Relaxed structures from a DFT study of gaseous ZrH3(SH); name: trihydrido(sulfanyl)zirconium

They can include metastable forms and fragments. An ion may have rearranged or come apart. Learned potentials proposed many of the starting structures.

The neutral form of ZrH3(SH) (4 H, 1 S and 1 Zr atoms, singlet), relaxed in ωB97X-D3(BJ):
6
pbc="F F F"
Zr -0.366 -0.311 0.231
H -1.435 -1.379 -0.828
H 1.133 -1.224 0.81
H -1.354 0.324 1.654
S 0.399 1.549 -1.068
H 1.623 1.041 -0.8

The cation of ZrH3(SH) (4 H, 1 S and 1 Zr atoms, charge +1, doublet), relaxed in ωB97X-D3(BJ):
6
pbc="F F F"
Zr -0.323 0.143 -0.924
H -1.211 -0.323 0.923
H -1.275 0.459 0.95
H -0.934 -1.547 -0.898
S 1.913 0.002 -0.262
H 1.83 1.266 0.212

The anion of ZrH3(SH) (4 H, 1 S and 1 Zr atoms, charge -1, doublet), relaxed in ωB97X-D3(BJ):
6
pbc="F F F"
Zr -0.363 -0.107 0.41
H -1.62 -0.997 -0.756
H 0.872 -1.217 1.396
H -1.475 0.685 1.779
S 1.039 1.336 -1.064
H 1.546 0.3 -1.765

The neutral form of ZrH2(SH) (3 H, 1 S and 1 Zr atoms, doublet), relaxed in ωB97X-D3(BJ):
5
pbc="F F F"
Zr 0.428 -0.336 -0.37
H 0.851 -1.956 -1.208
H 1.621 1.103 -0.451
S -1.627 -0.041 0.877
H -1.273 1.23 1.152

The cation of ZrH2(SH) (3 H, 1 S and 1 Zr atoms, charge +1, singlet), relaxed in ωB97X-D3(BJ):
5
pbc="F F F"
Zr 0.181 -0.102 -0.899
H 0.808 -1.767 -0.717
H 1.332 1.072 -0.178
S -1.494 -0.154 0.678
H -0.828 0.951 1.116

The anion of ZrH2(SH) (3 H, 1 S and 1 Zr atoms, charge -1, singlet), relaxed in ωB97X-D3(BJ):
5
pbc="F F F"
Zr 0.041 -0.008 0.021
H 0.519 -1.85 -0.205
H 1.411 1.075 -0.768
S -1.938 0.408 -0.945
H -0.034 0.376 1.898
